Relaxed structures: Cr(110) on Al-ended V2AlC(0001) (211 MAX structure)

The metal film is strained to fit the substrate, and the learned potential PET-MAD placed it. DFT then relaxed the substrate's upper half and the film's two nearest planes, with the rest of the film rigid.

The substrate's slab alone (20 Al, 20 C and 40 V atoms), relaxed in r2SCAN+rVV10:
80
Lattice="4.32 2.4941 0 -7.1999 12.4706 0 0 0 30.213" pbc="T T F"
V -0.002 1.665 5.5
V 2.878 1.665 5.5
V -1.442 4.159 5.5
V 1.438 4.159 5.5
V -2.882 6.653 5.5
V -0.002 6.653 5.5
V -4.322 9.148 5.5
V -1.442 9.148 5.5
V -5.762 11.642 5.5
V -2.882 11.642 5.5
C 1.438 2.496 6.545
C 4.318 2.496 6.545
C -0.002 4.99 6.545
C 2.878 4.99 6.545
C -1.442 7.484 6.545
C 1.438 7.484 6.545
C -2.882 9.979 6.545
C -0.002 9.979 6.545
C -4.322 12.473 6.545
C -1.442 12.473 6.545
V 1.438 0.833 7.695
V -0.002 3.327 7.695
V 2.878 3.327 7.695
V -1.442 5.821 7.695
V 1.438 5.821 7.695
V -2.882 8.315 7.695
V -0.002 8.315 7.695
V -4.322 10.809 7.695
V -1.442 10.809 7.695
V -2.882 13.304 7.695
Al 0 1.663 9.853
Al 2.88 1.663 9.853
Al -1.44 4.157 9.853
Al 1.44 4.157 9.853
Al -2.88 6.651 9.853
Al 0 6.651 9.853
Al -4.32 9.145 9.853
Al -1.44 9.145 9.853
Al -5.76 11.639 9.853
Al -2.88 11.639 9.853
V 1.44 0.831 12.003
V 0 3.326 12.003
V 2.88 3.326 12.003
V -1.44 5.82 12.003
V 1.44 5.82 12.003
V -2.88 8.314 12.003
V 0 8.314 12.003
V -4.32 10.808 12.003
V -1.44 10.808 12.003
V -2.88 13.302 12.003
C 0 0 13.129
C -1.44 2.494 13.129
C 1.44 2.494 13.129
C -2.88 4.988 13.129
C 0 4.988 13.129
C -4.32 7.482 13.129
C -1.44 7.482 13.129
C -5.76 9.977 13.129
C -2.88 9.977 13.129
C -4.32 12.471 13.129
V 0 1.663 14.257
V 2.88 1.663 14.257
V -1.44 4.157 14.257
V 1.44 4.157 14.257
V -2.88 6.651 14.257
V 0 6.651 14.257
V -4.32 9.145 14.257
V -1.44 9.145 14.257
V -5.76 11.639 14.257
V -2.88 11.639 14.257
Al 1.441 0.833 16.409
Al 0.001 3.327 16.409
Al 2.881 3.327 16.409
Al -1.439 5.821 16.409
Al 1.441 5.821 16.409
Al -2.879 8.315 16.409
Al 0.001 8.315 16.409
Al -4.319 10.809 16.409
Al -1.439 10.809 16.409
Al -2.879 13.303 16.409
